Relaxed structures from a DFT study of W(CH3)3(CH) adsorbed on W(110)

They can include metastable forms and reference structures, such as a clean host or a free molecule. Learned potentials proposed many of the starting structures, and made any amorphous part.

A slab (C4H10W65), relaxed in rev-vdW-DF2 with the first 32 atoms held:
79
Lattice="10.9878 0 0 -3.6626 10.3594 0 0 0 25" pbc="T T F"
W 0 0 6
W 2.747 0 6
W 5.494 0 6
W 8.241 0 6
W -0.916 2.59 6
W 1.831 2.59 6
W 4.578 2.59 6
W 7.325 2.59 6
W -1.831 5.18 6
W 0.916 5.18 6
W 3.663 5.18 6
W 6.41 5.18 6
W -2.747 7.769 6
W 0 7.769 6
W 2.747 7.769 6
W 5.494 7.769 6
W 0.916 1.295 8.243
W 3.663 1.295 8.243
W 6.41 1.295 8.243
W 9.156 1.295 8.243
W 0 3.885 8.243
W 2.747 3.885 8.243
W 5.494 3.885 8.243
W 8.241 3.885 8.243
W -0.916 6.475 8.243
W 1.831 6.475 8.243
W 4.578 6.475 8.243
W 7.325 6.475 8.243
W -1.831 9.064 8.243
W 0.916 9.064 8.243
W 3.663 9.064 8.243
W 6.41 9.064 8.243
W 10.969 0.013 10.506
W -0.909 2.614 10.473
W 1.837 2.585 10.485
W 4.584 2.587 10.486
W 7.342 2.595 10.475
W -1.834 5.202 10.485
W 0.917 5.178 10.496
W 3.667 5.174 10.482
W 6.422 5.177 10.491
W 2.72 7.744 10.46
W -0.007 7.775 10.491
W 5.498 7.768 10.489
W 8.222 7.786 10.506
W -0.916 10.35 10.501
W 1.833 10.348 10.5
W 4.589 10.355 10.492
W 0.026 3.912 12.618
W 4.571 6.436 12.641
W 1.828 6.467 12.643
W 3.684 8.947 12.629
W 0.929 1.315 12.654
W 3.621 1.328 12.659
W 6.354 1.282 12.675
W 9.183 1.345 12.729
W 5.481 3.848 12.654
W 2.756 3.882 12.671
W 8.207 3.87 12.685
W -0.917 6.504 12.652
W 7.311 6.463 12.655
W -1.826 9.088 12.66
W 0.943 9.08 12.73
W 6.37 9.072 12.826
C 2.507 10.037 14.137
W 8.153 0.053 14.727
C 8.599 2.422 14.68
H 8.094 3.469 14.686
H 6.84 8.411 14.683
H 1.834 9.729 14.973
H 9.494 2.563 15.309
C 6.018 8.993 15.269
H 7.796 2.003 15.381
H 5.548 8.169 15.829
H 6.622 9.62 15.954
C 7.77 0.216 16.885
H 6.892 0.838 17.125
H 3.918 9.566 17.29
H 8.628 0.638 17.439

A slab (C4H10W65), relaxed in rev-vdW-DF2 with the first 32 atoms held:
79
Lattice="10.9878 0 0 -3.6626 10.3594 0 0 0 25" pbc="T T F"
W 0 0 6
W 2.747 0 6
W 5.494 0 6
W 8.241 0 6
W -0.916 2.59 6
W 1.831 2.59 6
W 4.578 2.59 6
W 7.325 2.59 6
W -1.831 5.18 6
W 0.916 5.18 6
W 3.663 5.18 6
W 6.41 5.18 6
W -2.747 7.769 6
W 0 7.769 6
W 2.747 7.769 6
W 5.494 7.769 6
W 0.916 1.295 8.243
W 3.663 1.295 8.243
W 6.41 1.295 8.243
W 9.156 1.295 8.243
W 0 3.885 8.243
W 2.747 3.885 8.243
W 5.494 3.885 8.243
W 8.241 3.885 8.243
W -0.916 6.475 8.243
W 1.831 6.475 8.243
W 4.578 6.475 8.243
W 7.325 6.475 8.243
W -1.831 9.064 8.243
W 0.916 9.064 8.243
W 3.663 9.064 8.243
W 6.41 9.064 8.243
W 2.755 0.001 10.5
W 5.486 0.009 10.485
W 8.247 0.006 10.497
W 1.814 2.6 10.506
W 4.555 2.601 10.5
W 7.311 2.585 10.484
W 10.065 2.582 10.485
W 0.913 5.163 10.5
W 3.66 5.176 10.488
W 6.412 5.177 10.482
W 9.153 5.168 10.475
W -2.736 7.762 10.496
W 0.008 7.768 10.501
W 2.761 7.807 10.453
W 5.502 7.765 10.485
W -3.657 10.352 10.487
W 9.137 1.276 12.632
W 5.487 3.901 12.639
W 8.199 3.889 12.618
W 1.938 6.498 12.615
W 4.607 6.491 12.639
W 3.675 9.072 12.637
W 0.904 1.275 12.654
W 3.644 1.281 12.655
W 6.38 1.284 12.652
W -0.902 6.494 12.722
W 7.361 6.482 12.659
W 0.904 9.041 12.719
W -1.875 9.084 12.659
W 6.413 9.056 12.669
W -0.015 3.847 12.752
W 2.724 3.917 12.837
C 0.562 7.306 14.133
H 9.767 3.434 14.448
H 3.47 3.457 14.642
W 1.037 5.375 14.816
H 0.642 8.174 14.848
C -0.657 4.162 15.157
C 2.816 4.212 15.25
H -1.462 4.798 15.562
H 3.582 4.808 15.765
H -0.271 3.481 15.943
H 2.337 3.522 15.975
C 1.348 6.155 16.816
H 2.173 6.891 16.777
H 0.443 6.699 17.138
H 1.605 5.409 17.584

A slab (C4H10W65), relaxed in rev-vdW-DF2 with the first 32 atoms held:
79
Lattice="10.9878 0 0 -3.6626 10.3594 0 0 0 25" pbc="T T F"
W 0 0 6
W 2.747 0 6
W 5.494 0 6
W 8.241 0 6
W -0.916 2.59 6
W 1.831 2.59 6
W 4.578 2.59 6
W 7.325 2.59 6
W -1.831 5.18 6
W 0.916 5.18 6
W 3.663 5.18 6
W 6.41 5.18 6
W -2.747 7.769 6
W 0 7.769 6
W 2.747 7.769 6
W 5.494 7.769 6
W 0.916 1.295 8.243
W 3.663 1.295 8.243
W 6.41 1.295 8.243
W 9.156 1.295 8.243
W 0 3.885 8.243
W 2.747 3.885 8.243
W 5.494 3.885 8.243
W 8.241 3.885 8.243
W -0.916 6.475 8.243
W 1.831 6.475 8.243
W 4.578 6.475 8.243
W 7.325 6.475 8.243
W -1.831 9.064 8.243
W 0.916 9.064 8.243
W 3.663 9.064 8.243
W 6.41 9.064 8.243
W 0.01 0.007 10.475
W 2.752 0.009 10.485
W -0.913 2.589 10.482
W 1.831 2.605 10.484
W 4.574 2.583 10.497
W 7.332 2.584 10.485
W -1.829 5.184 10.488
W 0.898 5.198 10.5
W 3.652 5.184 10.485
W 6.379 5.154 10.453
W -2.732 7.777 10.5
W -0.016 7.783 10.506
W 2.749 7.762 10.5
W 5.498 7.763 10.501
W 1.84 10.357 10.487
W 4.589 10.352 10.496
W 0.897 1.333 12.618
W 3.674 1.32 12.632
W -0.018 3.886 12.639
W 5.491 3.871 12.637
W 8.235 3.852 12.639
W 7.339 6.366 12.615
W 6.419 1.295 12.668
W 9.161 1.258 12.659
W 2.748 3.916 12.653
W 1.838 6.497 12.655
W 4.597 6.494 12.719
W 6.396 9.045 12.721
W 0.93 9.082 12.654
W 3.629 9.1 12.659
W -0.954 6.486 12.837
W -1.801 9.091 12.751
C 6.119 7.396 14.132
H 1.847 0.009 14.444
H -0.272 5.933 14.642
H 5.328 7.031 14.849
W 8.098 7.591 14.816
C -2.313 9.595 15.156
C -1.202 6.301 15.25
H -3.182 10.141 15.559
H -1.508 5.381 15.767
H -1.541 9.463 15.942
H -0.71 6.983 15.973
H 7.045 6.024 16.784
C 7.468 7.045 16.819
H 6.656 7.721 17.14
H 8.258 7.052 17.586

A slab (C4H10W65), relaxed in rev-vdW-DF2 with the first 32 atoms held:
79
Lattice="10.9878 0 0 -3.6626 10.3594 0 0 0 25" pbc="T T F"
W 0 0 6
W 2.747 0 6
W 5.494 0 6
W 8.241 0 6
W -0.916 2.59 6
W 1.831 2.59 6
W 4.578 2.59 6
W 7.325 2.59 6
W -1.831 5.18 6
W 0.916 5.18 6
W 3.663 5.18 6
W 6.41 5.18 6
W -2.747 7.769 6
W 0 7.769 6
W 2.747 7.769 6
W 5.494 7.769 6
W 0.916 1.295 8.243
W 3.663 1.295 8.243
W 6.41 1.295 8.243
W 9.156 1.295 8.243
W 0 3.885 8.243
W 2.747 3.885 8.243
W 5.494 3.885 8.243
W 8.241 3.885 8.243
W -0.916 6.475 8.243
W 1.831 6.475 8.243
W 4.578 6.475 8.243
W 7.325 6.475 8.243
W -1.831 9.064 8.243
W 0.916 9.064 8.243
W 3.663 9.064 8.243
W 6.41 9.064 8.243
W 0.006 0.013 10.474
W 2.755 0 10.495
W 1.83 2.587 10.494
W 4.586 2.583 10.478
W 7.321 2.59 10.495
W 10.07 2.592 10.492
W 0.907 5.182 10.48
W 3.654 5.166 10.481
W 6.399 5.19 10.507
W 9.151 5.183 10.489
W -2.74 7.787 10.474
W 0.008 7.764 10.485
W 2.753 7.766 10.497
W 5.509 7.767 10.496
W 1.836 10.357 10.485
W 4.588 10.358 10.501
W 0.905 1.263 12.646
W 2.727 3.836 12.613
W -0.908 6.472 12.645
W -1.822 9.057 12.636
W 3.687 1.301 12.656
W 6.42 1.312 12.657
W 9.165 1.296 12.667
W -0.003 3.883 12.656
W 5.5 3.907 12.716
W 8.282 3.861 12.657
W 4.474 6.443 12.723
W 7.366 6.442 12.716
W 1.816 6.511 12.696
W 6.395 9.013 12.747
W 0.945 9.087 12.653
W 3.672 9.123 12.673
C 5.959 5.593 14.126
C 3.216 6.473 14.669
H 2.091 6.692 14.747
W 5.609 7.625 14.799
H 5.909 4.847 14.957
H 3.361 5.519 15.196
H 8.374 7.202 15.447
H 3.507 7.299 15.374
C 7.471 7.704 15.822
H 3.715 9.468 15.934
H 7.73 8.74 16.098
C 4.678 9.001 16.202
H 5.399 9.828 16.335
H 7.138 7.169 16.745
H 4.543 8.497 17.18

A slab (C4H10W65), relaxed in rev-vdW-DF2 with the first 32 atoms held:
79
Lattice="10.9878 0 0 -3.6626 10.3594 0 0 0 25" pbc="T T F"
W 0 0 6
W 2.747 0 6
W 5.494 0 6
W 8.241 0 6
W -0.916 2.59 6
W 1.831 2.59 6
W 4.578 2.59 6
W 7.325 2.59 6
W -1.831 5.18 6
W 0.916 5.18 6
W 3.663 5.18 6
W 6.41 5.18 6
W -2.747 7.769 6
W 0 7.769 6
W 2.747 7.769 6
W 5.494 7.769 6
W 0.916 1.295 8.243
W 3.663 1.295 8.243
W 6.41 1.295 8.243
W 9.156 1.295 8.243
W 0 3.885 8.243
W 2.747 3.885 8.243
W 5.494 3.885 8.243
W 8.241 3.885 8.243
W -0.916 6.475 8.243
W 1.831 6.475 8.243
W 4.578 6.475 8.243
W 7.325 6.475 8.243
W -1.831 9.064 8.243
W 0.916 9.064 8.243
W 3.663 9.064 8.243
W 6.41 9.064 8.243
W 0.006 0.043 10.462
W 2.757 -0.001 10.483
W -0.919 2.61 10.485
W 1.835 2.585 10.491
W 4.582 2.578 10.48
W 7.336 2.582 10.498
W 3.645 5.147 10.452
W 0.907 5.182 10.498
W 6.398 5.181 10.495
W 9.139 5.195 10.495
W -0.003 7.772 10.49
W 2.752 7.751 10.496
W 5.476 7.764 10.48
W 8.231 7.776 10.493
W 1.86 10.345 10.504
W 4.604 10.345 10.514
W 6.407 1.295 12.629
W 0.006 3.902 12.636
W 2.759 3.878 12.64
W 5.497 3.862 12.649
W 8.214 3.943 12.648
W 1.81 6.458 12.642
W 0.912 9.05 12.639
W 0.932 1.301 12.654
W 3.678 1.287 12.652
W 4.542 6.417 12.676
W -0.946 6.486 12.66
W 7.303 6.491 12.71
W -1.815 9.069 12.655
W 6.488 9.086 12.668
W 9.197 1.319 12.789
W 3.697 9.011 12.82
C 5.412 7.793 13.98
H 8.934 2.629 14.54
H 2.618 8.846 14.612
W 5.376 10.033 14.847
H 5.382 7.684 15.089
C 8.7 1.76 15.258
C 3.335 9.477 15.269
H 2.697 10.303 15.619
H 7.702 2.001 15.658
H 9.477 1.935 16.03
H 3.504 8.752 16.093
H 0.391 0.034 16.191
H 7.359 8.649 16.29
C 6.905 9.65 16.287
H 6.407 9.818 17.267
